Relaxed surfaces of BiSc6O12 (R-3)

Miller indices refer to the conventional cell with roughly a = 9.5 Å, c = 8.9 Å. A slab's termination, or an adsorbate's site, needn't be the most stable one. Unless it was free, the lattice is the bulk crystal's, which may come from another functional.

A (21-31) slab (4 Bi, 48 O and 24 Sc atoms, net moment 4 μB), relaxed in r2SCAN:
76
Lattice="6.1667 0 0 3.0331 12.49 0 0 0 25.6178" pbc="T T F"
O 5.144 5.347 7.547
O 2.024 6.874 7.667
O 4.849 11.758 7.689
O 2.085 3.762 7.893
O 4.811 9.022 7.88
O 8.3 10.483 7.94
O 0.681 1.752 8.254
Sc 5.94 7.063 8.278
Bi 3.039 12.313 8.431
Sc 6.285 3.867 8.476
Sc 3.332 5.185 8.542
Sc 6.248 10.512 8.504
Sc 2.844 2.02 8.619
Sc 2.848 8.623 8.704
O 4.148 0.286 8.851
O 4.381 3.317 9.064
O 6.975 8.614 9.304
O 6.976 5.709 9.351
O 4.192 7.092 9.385
O 5.98 10.811 10.419
O 3.367 12.245 10.438
O 2.76 1.88 10.619
O 3.08 9.214 10.639
O 3.025 4.929 10.704
O 6.47 3.426 10.762
Sc 3.856 0.062 11.146
Sc 4.32 3.355 11.189
Sc 7.212 9.152 11.346
Bi 7.266 5.306 11.37
Sc 3.948 7.333 11.468
Sc 0.957 1.485 11.563
Sc 4.222 10.634 11.617
O 1.823 7.198 11.826
O 5.291 5.706 11.893
O 5.313 8.807 12.028
O 5.064 1.492 12.061
O 7.893 11.037 12.218
O 5.198 12.416 12.388
O 4.002 3.617 13.23
O 1.307 4.997 13.4
O 1.103 2.051 13.557
O 3.887 7.227 13.59
O 3.909 10.328 13.725
O 7.377 8.836 13.792
Sc 4.978 5.4 14
Sc 5.21 2.059 14.054
Sc 5.252 8.701 14.15
Bi 8.101 10.727 14.247
Sc 1.988 6.882 14.272
Sc 1.847 0.189 14.429
Sc 2.31 3.482 14.472
O 5.863 0.118 14.856
O 6.175 11.105 14.914
O 3.407 1.664 14.999
O 6.12 6.82 14.979
O 5.833 3.788 15.18
O 3.219 5.223 15.198
O 5.008 8.942 16.233
O 2.224 7.42 16.313
O 8.391 10.325 16.266
O 1.786 0.227 16.554
O 2.018 3.258 16.767
Sc 6.352 7.411 16.914
Sc 3.323 1.524 16.999
Sc 2.952 5.522 17.114
Sc 5.867 10.849 17.075
Sc 9.081 12.167 17.142
Bi 6.161 3.72 17.187
Sc 3.26 8.97 17.34
O 5.485 1.792 17.363
O 7.067 5.55 17.677
O 4.388 7.012 17.738
O 7.115 12.272 17.725
O 4.351 4.276 17.928
O 7.176 9.16 17.951
O 4.056 10.687 18.071

A (0001) slab (4 Bi, 48 O and 24 Sc atoms, net moment 4 μB), relaxed in r2SCAN:
76
Lattice="9.4088 0 0 4.7044 8.1482 0 0 0 25.7593" pbc="T T F"
O 1.946 0.437 7.558
O 8.058 1.467 7.558
O 4.11 6.245 7.558
O 10.544 3.984 7.999
O 7.587 5.173 7.999
O 10.095 7.139 7.999
Bi 0 0 8.405
Sc 8.624 3.444 8.41
Sc 11.523 5.747 8.41
Sc 8.079 7.106 8.41
Sc 6.066 0.826 8.77
Sc 2.387 2.482 8.77
Sc 5.661 4.84 8.77
O 3.889 1.051 8.917
O 6.554 2.843 8.917
O 3.67 4.255 8.917
O 9.982 1.705 9.51
O 5.895 6.799 9.51
O 12.35 7.792 9.51
O 8.651 3.794 10.433
O 11.206 5.595 10.433
O 8.369 6.907 10.433
O 5.793 1.091 10.804
O 2.753 2.586 10.804
O 5.568 4.471 10.804
Sc 3.766 0.763 11.178
Sc 6.865 2.88 11.178
Sc 3.483 4.505 11.178
Bi 9.409 5.432 11.499
Sc 10.179 2.04 11.64
Sc 6.087 6.461 11.64
Sc 11.961 7.795 11.64
O 1.845 0.274 11.906
O 8.249 1.461 11.906
O 4.019 6.413 11.906
O 10.38 3.958 12.561
O 7.646 5.328 12.561
O 10.2 7.011 12.561
O 3.913 1.138 13.198
O 6.467 2.82 13.198
O 3.733 4.191 13.198
O 10.094 1.735 13.853
O 5.864 6.688 13.853
O 12.268 7.874 13.853
Sc 2.152 0.354 14.12
Sc 8.027 1.687 14.12
Sc 3.935 6.108 14.12
Bi 4.704 2.716 14.261
Sc 10.631 3.643 14.582
Sc 7.248 5.269 14.582
Sc 10.347 7.385 14.582
O 8.546 3.677 14.955
O 11.36 5.562 14.955
O 8.32 7.057 14.955
O 5.744 1.241 15.326
O 2.907 2.553 15.326
O 5.462 4.354 15.326
O 1.763 0.356 16.249
O 8.218 1.349 16.249
O 4.131 6.443 16.249
O 10.443 3.894 16.842
O 7.559 5.305 16.842
O 10.224 7.097 16.842
Sc 8.452 3.308 16.99
Sc 11.727 5.666 16.99
Sc 8.048 7.323 16.99
Sc 6.034 1.043 17.349
Sc 2.59 2.401 17.349
Sc 5.489 4.705 17.349
Bi 0 0 17.355
O 4.018 1.009 17.76
O 6.526 2.975 17.76
O 3.569 4.164 17.76
O 10.003 1.904 18.201
O 6.056 6.682 18.201
O 12.167 7.711 18.201

A (3-1-21) slab (4 Bi, 48 O and 24 Sc atoms), relaxed in r2SCAN:
76
Lattice="6.1667 0 0 -3.0331 12.49 0 0 0 27.9843" pbc="T T F"
O 0.459 9.96 7.501
O 3.108 12.298 8.011
O -0.522 6.82 8.298
Sc 1.18 11.548 8.286
O 5.346 0.949 8.575
Sc 0.459 8.632 8.885
O 2.878 0.02 9.463
Sc 1.032 0.864 9.534
O 4.933 3.442 9.519
Bi -0.76 5.345 9.572
O 2.196 7.804 9.588
O 2.155 2.496 9.857
O 1.436 10.367 9.907
Sc 3.225 9.419 10.251
Sc 3.943 1.773 10.355
O -0.928 9.04 10.374
O 1.05 5.135 10.46
O -2.242 11.461 10.792
Sc -0.13 11.081 11.102
O 4.353 5.986 11.204
O 0.177 1.676 11.294
Sc 2.283 6.624 11.262
Sc 1.444 3.405 11.581
O 4.183 0.107 11.767
O 3.146 8.455 11.983
O 3.302 2.656 12.21
Sc -1.001 8.088 12.378
Bi 3.083 12.46 12.47
O 0.839 7.299 12.572
O 0.124 9.852 12.721
O 2.331 5.099 12.79
Sc 4.208 4.383 13.038
O -1.102 12.375 13.124
O 0.058 3.827 13.173
Sc 1.878 8.942 13.551
O 2.779 10.824 13.676
O -1.231 6.19 13.819
Sc 3.285 1.377 13.919
Sc 0.859 5.769 14.066
O 5.376 0.955 14.165
O -1.668 8.811 14.308
Sc -0.767 10.693 14.433
O 4.087 3.319 14.811
Sc -0.064 2.762 14.946
O 2.213 7.261 14.861
O 1.813 2.047 15.194
O 0.988 9.783 15.263
O 0.273 12.336 15.413
Bi 4.195 7.175 15.514
Sc 2.112 11.548 15.607
O 0.842 4.49 15.774
O -2.035 11.181 16.001
O -0.039 7.039 16.218
Sc 2.7 3.741 16.403
Sc 1.861 0.521 16.722
O 3.968 5.47 16.69
O -0.208 1.159 16.78
Sc 1.242 8.555 16.882
O 3.354 8.174 17.192
O 3.095 2.01 17.524
Sc 0.201 5.373 17.63
O 2.04 10.596 17.61
Sc -2.114 10.216 17.733
O 1.99 4.649 18.128
O -0.324 9.269 18.077
Bi 4.904 1.8 18.412
O -1.084 11.832 18.396
O -0.788 3.703 18.465
Sc 3.112 6.281 18.45
O 1.267 7.125 18.521
Sc 0.652 11.004 19.1
O -1.202 6.197 19.41
O 4.666 0.326 19.686
Sc -0.068 8.088 19.698
O 4.17 7.337 19.973
O 0.653 9.676 20.483

A (10-11) slab (4 Bi, 48 O and 24 Sc atoms, net moment 4 μB), relaxed in r2SCAN:
76
Lattice="6.1667 0 0 2.0221 12.1665 0 0 0 26.8302" pbc="T T F"
Bi 5.908 0.259 7.344
O 5.882 2.671 7.643
O 7.444 10.258 7.93
O 3.956 0.318 7.988
Sc 4.384 3.74 8.266
O 5.004 5.957 8.366
O 2.749 2.786 8.529
O 4.031 9.064 8.584
Sc 5.513 10.467 8.585
O 0.533 0.595 9.227
O 1.833 6.976 9.308
Sc 2.09 9.086 9.344
Sc 0.923 2.66 9.383
O 4.137 5.615 9.355
Sc 3.769 1.31 9.849
Sc 4.874 7.682 9.832
O 4.961 3.099 10.093
O 6.195 9.154 10.07
O 5.045 11.562 10.178
O 1.038 4.232 10.848
O 3.173 7.773 10.942
O 2.116 1.779 10.955
O 2.148 10.325 10.998
Sc 3.243 12.022 11.105
Sc 1.939 5.99 11.171
O 5.898 6.534 11.4
O 5.026 0.533 11.452
Sc 6.281 10.656 11.647
Sc 5.267 4.446 11.659
O 3.283 4.638 12.187
O 4.375 10.549 12.408
Sc 1.952 3.024 12.536
Sc 2.9 9.139 12.577
O 6.03 3.088 12.98
O 6.93 9.109 12.981
O 1.037 0.61 13.142
O 1.762 6.474 13.182
Bi 5.26 1.187 13.412
Bi 6.062 7.283 13.418
O 3.394 1.995 13.648
O 4.119 7.859 13.688
O 6.414 11.527 13.849
O 5.293 5.381 13.85
Sc 3.204 5.446 14.294
Sc 4.278 11.496 14.253
O 2.803 10.087 14.422
O 1.872 3.831 14.643
Sc 6.056 4.023 15.171
Sc 7.064 9.979 15.183
O 5.425 1.935 15.43
O 6.297 7.936 15.378
Sc 3.217 2.48 15.659
Sc 3.935 8.613 15.725
O 5.03 10.31 15.832
O 1.982 0.696 15.888
O 3.039 6.69 15.875
O 4.117 4.237 15.982
O 6.361 5.37 16.738
O 2.132 9.073 16.652
O 7.149 11.481 16.76
Sc 0.282 0.787 16.999
Sc 1.386 7.159 16.981
Sc 4.233 5.809 17.448
O 3.323 1.493 17.522
O 1.019 2.854 17.475
Sc 5.088 11.55 17.487
O 4.622 7.874 17.604
Sc 7.832 10.169 18.245
O 3.147 11.572 18.246
O 2.407 5.683 18.302
O 6.318 2.512 18.464
Sc 6.938 4.729 18.565
O 7.366 8.151 18.842
O 5.901 10.378 18.9
O 5.44 5.798 19.187
Bi 5.414 8.21 19.486

A (10-10) slab (4 Bi, 48 O and 24 Sc atoms, net moment 4 μB), relaxed in r2SCAN with the first 27 atoms held:
76
Lattice="8.7564 0 0 0 9.4088 0 0 0 25.6856" pbc="T T F"
Sc 3.135 0.857 10.914
Sc 0.216 2.528 11.344
O 2.401 2.826 11.405
O 6.889 2.92 11.411
Bi 5.838 4.704 11.611
O 4.786 6.489 11.812
O 0.518 6.583 11.818
Sc 2.703 6.881 11.879
Sc 8.54 8.552 12.309
Sc 6.054 1.32 12.576
O 6.356 8.648 12.597
O 1.867 8.69 12.681
O 8.238 1.118 12.803
O 3.97 1.066 12.882
O 0.518 3.586 13.135
O 4.786 3.638 13.057
O 6.889 5.423 13.257
O 2.401 5.465 13.342
Sc 2.703 3.384 13.363
Sc 0.216 5.561 13.63
Sc 6.054 7.232 14.06
O 8.238 7.53 14.121
O 3.97 7.624 14.127
Bi 2.919 0 14.328
O 1.867 1.785 14.528
O 6.356 1.879 14.534
Sc 8.54 2.177 14.595
O 1.217 2.616 6.836
O 1.758 3.696 7.395
O 4.536 6.506 7.511
O 6.313 3.555 7.824
Sc 8.37 3.549 7.942
O 8.061 5.536 7.974
Sc 6.118 5.432 8.393
O 5.213 7.412 8.496
O 7.544 1.691 8.641
O 1.176 7.613 8.589
Sc 3.108 7.23 8.824
Bi 0.003 9.377 8.828
O 3.542 1.934 9.146
Sc 5.534 2.28 9.269
Sc 2.672 3.697 9.649
O 0.486 3.874 9.776
Sc 0.199 6.051 9.804
O 4.767 4.17 9.869
O 2.433 5.778 9.972
O 7.712 8.315 10.246
O 6.91 5.82 10.266
O 1.034 0.799 10.409
O 3.479 8.292 10.453
O 5.364 0.751 10.64
Sc 5.666 8.101 10.743
Sc 5.612 3.858 15.043
O 3.436 3.922 15.322
Sc 3.144 6.004 15.268
O 7.75 3.897 15.528
O 5.324 5.812 15.472
O 1.022 5.848 15.694
O 1.785 8.437 15.714
O 6.363 8.329 15.905
O 3.995 0.566 16.026
Sc 8.553 8.033 16.149
Sc 6.046 0.959 16.215
O 8.193 0.905 16.358
Sc 3.279 2.441 16.707
O 5.27 2.726 16.87
Bi 8.755 4.768 17.102
Sc 5.579 6.951 17.139
O 3.52 6.702 17.207
O 7.563 6.519 17.376
O 1.27 3.077 17.463
Sc 2.78 8.594 17.548
Sc 0.602 1.115 18.003
O 0.754 8.591 18.039
O 2.54 1.128 18.127
O 4.655 8.248 18.434

A (10-10) slab (4 Bi, 48 O and 24 Sc atoms, net moment 4 μB), relaxed in r2SCAN:
76
Lattice="8.7564 0 0 0 9.4088 0 0 0 25.5897" pbc="T T F"
O 1.215 1.099 7.374
O 3.476 8.064 7.582
Sc 5.565 8.527 7.729
O 7.566 8.457 7.655
O 5.01 0.964 7.805
O 4.287 6.832 7.876
Sc 3.053 0.827 8.339
O 7.091 2.992 8.435
O 2.353 2.668 8.561
Bi 5.843 4.637 8.552
Sc 0.259 2.426 8.662
O 0.689 6.665 9.056
Sc 2.623 6.998 9.252
Sc 8.565 8.473 9.477
O 6.244 8.69 9.598
Sc 6.036 1.505 9.661
O 1.897 8.921 9.725
O 8.262 1.101 9.942
O 4.909 3.56 10.055
O 6.839 5.661 10.051
O 4.01 1.119 10.194
O 0.578 3.578 10.323
O 2.526 5.396 10.431
Sc 2.748 3.332 10.474
Sc 0.174 5.547 10.694
O 3.914 7.58 11.03
Sc 6.094 7.275 11.221
O 8.181 7.548 11.272
Bi 2.937 9.407 11.545
O 1.907 1.768 11.747
O 6.382 1.9 11.651
Sc 8.565 2.21 11.772
Sc 5.6 3.799 12.133
O 3.482 3.912 12.374
O 7.67 4.114 12.368
Sc 3.17 5.954 12.358
O 5.355 5.836 12.546
O 1.067 5.783 12.678
O 1.852 8.33 12.912
O 6.32 8.277 13.044
O 4.005 0.59 13.222
O 8.193 0.793 13.215
Sc 8.505 8.159 13.232
Sc 6.076 0.905 13.457
Sc 3.11 2.494 13.818
O 1.011 2.936 13.843
O 5.294 2.805 13.939
Bi 8.738 4.706 14.045
O 3.494 6.565 14.317
Sc 5.582 6.838 14.369
O 7.761 6.533 14.56
Sc 2.745 8.566 14.895
Sc 0.171 1.372 15.116
O 0.393 8.717 15.159
O 2.341 1.126 15.267
O 7.666 3.585 15.396
O 6.767 1.145 15.535
O 4.836 8.452 15.539
O 3.413 3.603 15.647
Sc 5.64 3.199 15.929
O 1.022 5.192 15.865
O 5.431 5.423 15.992
Sc 3.11 5.64 16.113
Sc 0.295 7.115 16.338
O 2.23 7.448 16.534
Sc 2.66 2.279 16.927
Bi 5.833 0.067 17.037
O 0.566 2.036 17.029
O 4.584 1.712 17.154
Sc 8.623 3.878 17.251
O 7.388 7.282 17.714
O 6.665 3.74 17.785
Sc 6.11 5.586 17.86
O 4.109 5.656 17.935
O 8.199 6.05 18.008
O 1.704 3.605 18.215

A (11-23) slab (5 Bi, 60 O and 30 Sc atoms, net moment 2.9 μB), relaxed in r2SCAN with the first 33 atoms held:
95
Lattice="6.1667 0 0 -1.011 14.6307 0 0 0 27.2056" pbc="T T F"
O 2.197 2.688 11.433
Sc -0.774 13.97 11.497
Bi 4.145 2.033 11.765
Sc 1.885 4.727 12.032
O -0.074 1.379 12.096
O 4.465 4.024 12.279
O 0.164 5.902 12.315
Sc -0.129 7.938 12.277
O 3.909 8.192 12.41
O -0.214 10.069 12.606
O 4.247 12.857 12.794
Sc 2.181 13.47 12.913
Sc 4.086 10.782 13.096
O 2.02 11.395 13.215
O 0.314 14.183 13.403
O 3.369 1.429 13.599
Sc 1.24 1.683 13.733
O 0.947 3.72 13.695
O 2.813 5.597 13.73
O 1.186 8.242 13.914
Sc 5.393 4.894 13.977
Bi 3.134 7.588 14.245
Sc 0.874 10.282 14.513
O 5.081 6.934 14.576
O 3.454 9.579 14.759
O 5.32 11.456 14.795
Sc 5.027 13.493 14.757
O 2.898 13.747 14.891
O 5.953 0.993 15.086
O 4.247 3.781 15.275
Sc 2.181 4.394 15.394
Sc 4.086 1.706 15.576
O 2.02 2.319 15.695
O -0.901 13.114 6.54
O 0.222 13.666 6.654
O 0.028 1.97 7.818
Sc 5.953 0.047 8.24
Sc 4.305 2.604 8.185
O 4.018 0.552 8.35
O 2.409 3.304 8.381
O 4.218 4.791 8.496
O 1.756 7.304 8.682
O 2.407 11.966 8.683
O 4.138 9.1 8.766
Sc 2.237 5.384 8.923
Sc 0.187 8.46 9.214
Bi 4.152 11.099 9.307
O -0.006 10.569 9.556
Sc 2.024 13.84 9.595
O 1.233 0.373 9.654
Sc 0.988 2.496 9.681
O 4.586 13.121 9.655
O 5.005 2.76 10.018
O 0.792 4.556 10.086
O 5.239 7.273 10.297
Sc 3.193 7.981 10.37
Sc 5.086 5.178 10.633
O 3.033 5.895 10.709
O 1.302 8.686 10.915
O 3.338 10.535 11.082
O 3.922 0.024 11.23
O 1.003 12.846 11.173
Sc 1.208 10.808 11.313
O 0.358 5.184 15.901
O 2.353 7.089 16.106
Sc 0.23 7.296 16.128
O 1.927 11.098 16.184
O -0.103 9.373 16.299
Sc 4.277 10.443 16.345
O 0.152 13.786 16.535
Bi 2.196 13.124 16.736
Sc 0.892 1.265 16.997
O 4.12 12.364 17.12
O 3.42 0.489 17.235
Sc 5.097 4.462 17.155
O 5.284 2.404 17.336
O 2.988 4.801 17.428
O 5.008 6.612 17.627
Sc 1.162 10.042 17.802
Sc 3.021 7.063 18.005
O 3.295 9.351 18.047
O 1.094 7.988 18.203
Sc -0.582 12.987 18.332
O 1.451 12.389 18.504
O 1.957 2.088 18.583
O 5.825 0.097 18.814
Sc 4.295 1.485 18.779
O -0.479 10.786 18.844
O 0.182 4.616 18.882
Bi 2.176 4.036 19.172
Sc 0.094 6.691 19.29
Sc 4.398 9.607 19.63
O 2.193 6.1 19.693
O 3.923 3.251 19.89
O 4.999 7.939 20.194
